Relaxed structures from a DFT study of CH3C(O)2CHC(CH3)O adsorbed on Mo(111)

They can include metastable forms and reference structures, such as a clean host or a free molecule. Learned potentials proposed many of the starting structures, and made any amorphous part.

A slab (C5H7Mo84O3), relaxed in rev-vdW-DF2 with the first 42 atoms held:
99
Lattice="11.7814 0 0 -5.8907 10.203 0 0 0 27.5" pbc="T T F"
Mo 9.257 0.486 6
Mo 1.683 1.943 6
Mo 5.891 3.401 6
Mo -1.683 4.859 6
Mo 2.525 6.316 6
Mo 6.732 7.774 6
Mo -0.841 9.231 6
Mo 6.732 0.972 6.909
Mo -0.841 2.429 6.909
Mo 3.366 3.887 6.909
Mo 7.574 5.344 6.909
Mo 0 6.802 6.909
Mo 4.208 8.26 6.909
Mo -3.366 9.717 6.909
Mo 0 0 7.818
Mo 4.208 1.458 7.818
Mo 8.415 2.915 7.818
Mo 0.842 4.373 7.818
Mo 5.049 5.83 7.818
Mo -2.525 7.288 7.818
Mo 1.683 8.745 7.818
Mo 9.257 0.486 8.727
Mo 1.683 1.943 8.727
Mo 5.891 3.401 8.727
Mo -1.683 4.859 8.727
Mo 2.525 6.316 8.727
Mo 6.732 7.774 8.727
Mo -0.841 9.231 8.727
Mo 6.732 0.972 9.636
Mo -0.841 2.429 9.636
Mo 3.366 3.887 9.636
Mo 7.574 5.344 9.636
Mo 0 6.802 9.636
Mo 4.208 8.26 9.636
Mo -3.366 9.717 9.636
Mo 0 0 10.545
Mo 4.208 1.458 10.545
Mo 8.415 2.915 10.545
Mo 0.842 4.373 10.545
Mo 5.049 5.83 10.545
Mo -2.525 7.288 10.545
Mo 1.683 8.745 10.545
Mo 9.257 0.492 11.471
Mo 1.685 1.941 11.469
Mo 5.893 3.407 11.474
Mo -1.685 4.85 11.465
Mo 2.52 6.319 11.464
Mo 6.731 7.769 11.458
Mo -0.84 9.238 11.465
Mo 6.738 0.974 12.394
Mo -0.841 2.419 12.409
Mo 3.379 3.886 12.402
Mo 7.577 5.331 12.382
Mo -0.009 6.8 12.384
Mo 4.203 8.26 12.352
Mo -3.366 9.712 12.384
Mo 4.2 1.46 13.3
Mo 8.413 2.946 13.32
Mo 0.838 4.356 13.301
Mo 5.05 5.843 13.305
Mo -2.524 7.265 13.261
Mo 1.695 8.749 13.298
Mo 5.88 10.188 13.3
Mo 2.507 6.3 14.199
Mo 6.741 7.761 14.158
Mo 9.277 0.489 14.258
Mo 1.66 1.936 14.261
Mo 5.887 3.432 14.272
Mo -1.702 4.895 14.271
Mo -0.841 9.221 14.254
Mo 6.737 0.977 15.019
Mo -0.842 2.42 15.041
Mo 3.374 3.915 15.037
Mo 0.013 6.799 15.012
Mo -3.37 9.691 15.015
Mo 7.54 5.381 15.146
Mo 4.186 8.258 15.052
Mo 4.214 1.454 15.734
Mo 0.832 4.352 15.745
Mo 8.43 2.88 15.76
Mo 4.999 5.894 15.831
Mo -2.457 7.34 15.837
Mo 1.613 8.754 15.756
Mo -5.795 10.073 15.846
O 6.696 6.052 17.006
O 4.218 7.537 17.074
C 4.98 8.582 17.539
O -3.278 7.337 17.59
C 6.383 8.485 17.649
C 7.144 7.151 17.836
H 3.224 9.809 17.893
H -4.948 9.242 18.307
C 4.205 9.595 18.347
H 10.634 0.352 18.439
C 6.951 6.685 19.284
H 7.523 5.758 19.43
H 4.05 9.205 19.37
H 5.888 6.49 19.482
H 7.319 7.449 19.982

A slab (C5H7Mo84O3), relaxed in rev-vdW-DF2 with the first 42 atoms held:
99
Lattice="11.7814 0 0 -5.8907 10.203 0 0 0 27.5" pbc="T T F"
Mo 9.257 0.486 6
Mo 1.683 1.943 6
Mo 5.891 3.401 6
Mo -1.683 4.859 6
Mo 2.525 6.316 6
Mo 6.732 7.774 6
Mo -0.841 9.231 6
Mo 6.732 0.972 6.909
Mo -0.841 2.429 6.909
Mo 3.366 3.887 6.909
Mo 7.574 5.344 6.909
Mo 0 6.802 6.909
Mo 4.208 8.26 6.909
Mo -3.366 9.717 6.909
Mo 0 0 7.818
Mo 4.208 1.458 7.818
Mo 8.415 2.915 7.818
Mo 0.842 4.373 7.818
Mo 5.049 5.83 7.818
Mo -2.525 7.288 7.818
Mo 1.683 8.745 7.818
Mo 9.257 0.486 8.727
Mo 1.683 1.943 8.727
Mo 5.891 3.401 8.727
Mo -1.683 4.859 8.727
Mo 2.525 6.316 8.727
Mo 6.732 7.774 8.727
Mo -0.841 9.231 8.727
Mo 6.732 0.972 9.636
Mo -0.841 2.429 9.636
Mo 3.366 3.887 9.636
Mo 7.574 5.344 9.636
Mo 0 6.802 9.636
Mo 4.208 8.26 9.636
Mo -3.366 9.717 9.636
Mo 0 0 10.545
Mo 4.208 1.458 10.545
Mo 8.415 2.915 10.545
Mo 0.842 4.373 10.545
Mo 5.049 5.83 10.545
Mo -2.525 7.288 10.545
Mo 1.683 8.745 10.545
Mo 9.263 0.482 11.466
Mo 1.678 1.945 11.474
Mo 5.881 3.405 11.465
Mo -1.686 4.86 11.46
Mo 2.527 6.313 11.471
Mo 6.736 7.77 11.474
Mo -0.838 9.233 11.463
Mo 0.003 6.799 12.348
Mo 6.732 0.972 12.382
Mo -0.844 2.426 12.388
Mo 3.36 3.884 12.405
Mo 7.563 5.341 12.377
Mo 4.21 8.245 12.394
Mo -3.372 9.7 12.403
Mo -0.001 0.005 13.304
Mo 4.189 1.462 13.305
Mo 8.393 2.916 13.258
Mo 0.829 4.384 13.307
Mo 5.071 5.81 13.318
Mo -2.52 7.273 13.307
Mo 1.675 8.73 13.296
Mo 9.234 0.476 14.248
Mo -1.697 4.837 14.161
Mo 2.507 6.281 14.245
Mo -0.86 9.244 14.199
Mo 1.667 1.968 14.264
Mo 5.929 3.392 14.264
Mo 6.748 7.753 14.269
Mo 6.713 0.949 15.011
Mo -0.874 2.429 15.028
Mo 3.361 3.877 15.042
Mo -0.003 6.825 15.037
Mo 4.202 8.238 15.016
Mo -3.356 9.684 15.038
Mo 7.613 5.343 15.133
Mo 4.184 1.459 15.747
Mo 5.88 10.186 15.738
Mo 8.394 2.81 15.84
Mo 5.011 5.823 15.76
Mo -2.449 7.274 15.833
Mo 1.711 8.786 15.751
Mo 0.699 4.356 15.883
O -3.216 5.742 17.008
O -0.611 7.057 17.094
H 1.968 5.145 17.416
C -0.168 5.839 17.534
O 8.706 3.528 17.608
C -1.009 4.729 17.679
C -2.534 4.791 17.854
C 1.239 5.759 18.061
H 1.713 6.752 18.076
H -0.602 3.912 18.287
H 1.278 5.296 19.058
C -2.848 5.204 19.296
H 7.842 5.199 19.428
H -2.461 6.213 19.495
H -2.397 4.494 20.003

A slab (C5H7Mo84O3), relaxed in rev-vdW-DF2 with the first 42 atoms held:
99
Lattice="11.7814 0 0 -5.8907 10.203 0 0 0 27.5" pbc="T T F"
Mo 9.257 0.486 6
Mo 1.683 1.943 6
Mo 5.891 3.401 6
Mo -1.683 4.859 6
Mo 2.525 6.316 6
Mo 6.732 7.774 6
Mo -0.841 9.231 6
Mo 6.732 0.972 6.909
Mo -0.841 2.429 6.909
Mo 3.366 3.887 6.909
Mo 7.574 5.344 6.909
Mo 0 6.802 6.909
Mo 4.208 8.26 6.909
Mo -3.366 9.717 6.909
Mo 0 0 7.818
Mo 4.208 1.458 7.818
Mo 8.415 2.915 7.818
Mo 0.842 4.373 7.818
Mo 5.049 5.83 7.818
Mo -2.525 7.288 7.818
Mo 1.683 8.745 7.818
Mo 9.257 0.486 8.727
Mo 1.683 1.943 8.727
Mo 5.891 3.401 8.727
Mo -1.683 4.859 8.727
Mo 2.525 6.316 8.727
Mo 6.732 7.774 8.727
Mo -0.841 9.231 8.727
Mo 6.732 0.972 9.636
Mo -0.841 2.429 9.636
Mo 3.366 3.887 9.636
Mo 7.574 5.344 9.636
Mo 0 6.802 9.636
Mo 4.208 8.26 9.636
Mo -3.366 9.717 9.636
Mo 0 0 10.545
Mo 4.208 1.458 10.545
Mo 8.415 2.915 10.545
Mo 0.842 4.373 10.545
Mo 5.049 5.83 10.545
Mo -2.525 7.288 10.545
Mo 1.683 8.745 10.545
Mo 9.267 0.494 11.472
Mo 1.687 1.935 11.468
Mo 5.888 3.396 11.47
Mo -1.688 4.861 11.458
Mo 2.529 6.315 11.462
Mo 6.729 7.772 11.469
Mo -0.845 9.237 11.461
Mo 6.738 0.975 12.395
Mo -0.827 2.436 12.425
Mo 3.364 3.881 12.369
Mo 7.566 5.345 12.381
Mo -0.002 6.801 12.37
Mo 4.205 8.251 12.387
Mo -3.368 9.71 12.399
Mo 4.191 1.457 13.303
Mo 8.437 2.916 13.306
Mo 0.855 4.378 13.262
Mo 5.018 5.791 13.306
Mo -2.538 7.29 13.287
Mo 1.676 8.756 13.288
Mo -5.886 10.2 13.296
Mo 2.502 6.314 14.215
Mo -0.853 9.247 14.233
Mo 9.299 0.479 14.286
Mo 1.692 1.994 14.261
Mo 5.889 3.395 14.255
Mo -1.658 4.868 14.253
Mo 6.704 7.788 14.275
Mo 6.727 0.982 15.023
Mo 7.551 5.346 15.007
Mo -0.012 6.825 15.004
Mo 4.169 8.2 15.017
Mo -0.864 2.502 15.104
Mo 3.349 3.849 15.138
Mo -3.318 9.643 15.097
Mo 1.675 8.763 15.734
Mo 5.821 10.159 15.717
Mo 4.248 1.413 15.794
Mo 8.409 2.944 15.755
Mo 5.096 5.871 15.796
Mo -2.536 7.215 15.754
Mo 0.777 4.58 15.882
O 0.939 1.729 16.413
O 2.775 0.463 17.016
C 3.024 2.783 17.262
C 2.015 1.623 17.388
C 2.615 4.172 17.455
H 3.478 6.167 17.644
O 1.318 4.446 17.772
H 3.933 2.542 17.864
H 4.653 4.781 17.93
C 3.609 5.142 18.056
H 0.774 0.533 18.767
C 1.409 1.433 18.766
H 0.807 2.311 19.035
H 3.446 5.231 19.146
H 2.21 1.293 19.506

A slab (C5H7Mo84O3), relaxed in rev-vdW-DF2 with the first 42 atoms held:
99
Lattice="11.7814 0 0 -5.8907 10.203 0 0 0 27.5" pbc="T T F"
Mo 9.257 0.486 6
Mo 1.683 1.943 6
Mo 5.891 3.401 6
Mo -1.683 4.859 6
Mo 2.525 6.316 6
Mo 6.732 7.774 6
Mo -0.841 9.231 6
Mo 6.732 0.972 6.909
Mo -0.841 2.429 6.909
Mo 3.366 3.887 6.909
Mo 7.574 5.344 6.909
Mo 0 6.802 6.909
Mo 4.208 8.26 6.909
Mo -3.366 9.717 6.909
Mo 0 0 7.818
Mo 4.208 1.458 7.818
Mo 8.415 2.915 7.818
Mo 0.842 4.373 7.818
Mo 5.049 5.83 7.818
Mo -2.525 7.288 7.818
Mo 1.683 8.745 7.818
Mo 9.257 0.486 8.727
Mo 1.683 1.943 8.727
Mo 5.891 3.401 8.727
Mo -1.683 4.859 8.727
Mo 2.525 6.316 8.727
Mo 6.732 7.774 8.727
Mo -0.841 9.231 8.727
Mo 6.732 0.972 9.636
Mo -0.841 2.429 9.636
Mo 3.366 3.887 9.636
Mo 7.574 5.344 9.636
Mo 0 6.802 9.636
Mo 4.208 8.26 9.636
Mo -3.366 9.717 9.636
Mo 0 0 10.545
Mo 4.208 1.458 10.545
Mo 8.415 2.915 10.545
Mo 0.842 4.373 10.545
Mo 5.049 5.83 10.545
Mo -2.525 7.288 10.545
Mo 1.683 8.745 10.545
Mo 9.261 0.488 11.467
Mo 1.674 1.947 11.465
Mo 5.89 3.407 11.461
Mo -1.684 4.864 11.465
Mo 2.524 6.303 11.47
Mo 6.731 7.78 11.475
Mo -0.841 9.232 11.462
Mo 6.741 0.966 12.37
Mo -0.847 2.428 12.397
Mo 3.364 3.882 12.369
Mo 7.567 5.356 12.381
Mo 0.003 6.795 12.391
Mo 4.207 8.248 12.389
Mo -3.357 9.732 12.425
Mo -0.002 0.009 13.296
Mo 4.207 1.472 13.261
Mo 8.417 2.91 13.287
Mo 0.842 4.358 13.305
Mo 5.022 5.794 13.303
Mo -2.535 7.316 13.301
Mo 1.684 8.744 13.29
Mo 5.892 3.386 14.206
Mo -1.693 4.87 14.245
Mo 9.302 0.48 14.282
Mo 1.727 1.963 14.258
Mo 2.523 6.31 14.263
Mo 6.699 7.809 14.287
Mo -0.846 9.258 14.253
Mo 6.746 0.963 15.003
Mo 7.558 5.353 14.999
Mo -0.005 6.8 15.017
Mo 4.17 8.204 15.034
Mo -0.925 2.479 15.096
Mo 3.339 3.868 15.134
Mo -3.296 9.712 15.101
Mo -2.542 7.279 15.748
Mo 1.679 8.743 15.738
Mo 5.856 10.139 15.721
Mo 8.358 2.94 15.753
Mo 0.78 4.416 15.791
Mo 5.116 5.868 15.794
Mo 4.427 1.438 15.884
O 1.58 1.187 16.407
O 0.061 2.818 17.017
C 2.319 3.404 17.254
C 1.32 2.236 17.384
C 3.75 3.208 17.458
H 5.598 4.351 17.656
O 4.214 1.967 17.773
H 1.944 4.274 17.844
H 4.053 5.318 17.913
C 4.558 4.338 18.056
H 0.435 0.841 18.761
C 1.225 1.609 18.762
H 2.185 1.15 19.034
H 4.661 4.204 19.149
H 0.962 2.378 19.501

A slab (C5H7Mo84O3), relaxed in rev-vdW-DF2 with the first 42 atoms held:
99
Lattice="11.7814 0 0 -5.8907 10.203 0 0 0 27.5" pbc="T T F"
Mo 9.257 0.486 6
Mo 1.683 1.943 6
Mo 5.891 3.401 6
Mo -1.683 4.859 6
Mo 2.525 6.316 6
Mo 6.732 7.774 6
Mo -0.841 9.231 6
Mo 6.732 0.972 6.909
Mo -0.841 2.429 6.909
Mo 3.366 3.887 6.909
Mo 7.574 5.344 6.909
Mo 0 6.802 6.909
Mo 4.208 8.26 6.909
Mo -3.366 9.717 6.909
Mo 0 0 7.818
Mo 4.208 1.458 7.818
Mo 8.415 2.915 7.818
Mo 0.842 4.373 7.818
Mo 5.049 5.83 7.818
Mo -2.525 7.288 7.818
Mo 1.683 8.745 7.818
Mo 9.257 0.486 8.727
Mo 1.683 1.943 8.727
Mo 5.891 3.401 8.727
Mo -1.683 4.859 8.727
Mo 2.525 6.316 8.727
Mo 6.732 7.774 8.727
Mo -0.841 9.231 8.727
Mo 6.732 0.972 9.636
Mo -0.841 2.429 9.636
Mo 3.366 3.887 9.636
Mo 7.574 5.344 9.636
Mo 0 6.802 9.636
Mo 4.208 8.26 9.636
Mo -3.366 9.717 9.636
Mo 0 0 10.545
Mo 4.208 1.458 10.545
Mo 8.415 2.915 10.545
Mo 0.842 4.373 10.545
Mo 5.049 5.83 10.545
Mo -2.525 7.288 10.545
Mo 1.683 8.745 10.545
Mo 9.253 0.484 11.472
Mo 1.681 1.941 11.469
Mo 5.893 3.404 11.465
Mo -1.68 4.858 11.455
Mo 2.522 6.321 11.467
Mo 6.73 7.78 11.463
Mo -0.837 9.231 11.472
Mo 6.738 0.969 12.407
Mo -0.832 2.415 12.397
Mo 3.37 3.89 12.391
Mo 7.572 5.345 12.352
Mo 0.001 6.812 12.387
Mo 4.198 8.253 12.391
Mo -3.361 9.714 12.4
Mo 11.762 0.023 13.309
Mo 4.207 1.45 13.306
Mo 8.418 2.91 13.303
Mo 0.857 4.367 13.292
Mo 5.065 5.83 13.298
Mo -2.53 7.279 13.291
Mo 1.656 8.727 13.317
Mo -1.701 4.861 14.095
Mo 5.886 3.4 14.229
Mo 6.74 7.801 14.203
Mo 9.243 0.502 14.268
Mo 1.675 1.945 14.275
Mo 2.499 6.3 14.264
Mo -0.865 9.198 14.283
Mo 6.729 0.991 15.042
Mo 3.416 3.894 15.033
Mo 4.196 8.235 15.016
Mo -3.379 9.716 15.029
Mo -0.852 2.453 15.116
Mo 7.549 5.322 15.073
Mo -0.052 6.757 15.116
Mo 4.209 1.442 15.747
Mo 8.409 3.021 15.822
Mo 0.945 4.342 15.759
Mo 5.031 5.857 15.811
Mo -2.562 7.23 15.811
Mo 1.694 8.761 15.754
Mo 5.874 10.183 15.752
O -1.622 3.499 16.905
O -0.289 5.478 16.962
O 6.762 5.76 17.019
C 7.823 4.845 17.302
C -2.681 5.644 17.457
C -1.416 4.789 17.567
H 6.397 3.416 18.095
H -2.746 6.324 18.34
C 7.375 3.845 18.359
H 8.094 3.022 18.511
H -0.087 3.836 18.98
C -0.983 4.475 18.997
H 7.276 4.367 19.331
H -1.782 3.949 19.537
H -0.746 5.408 19.526
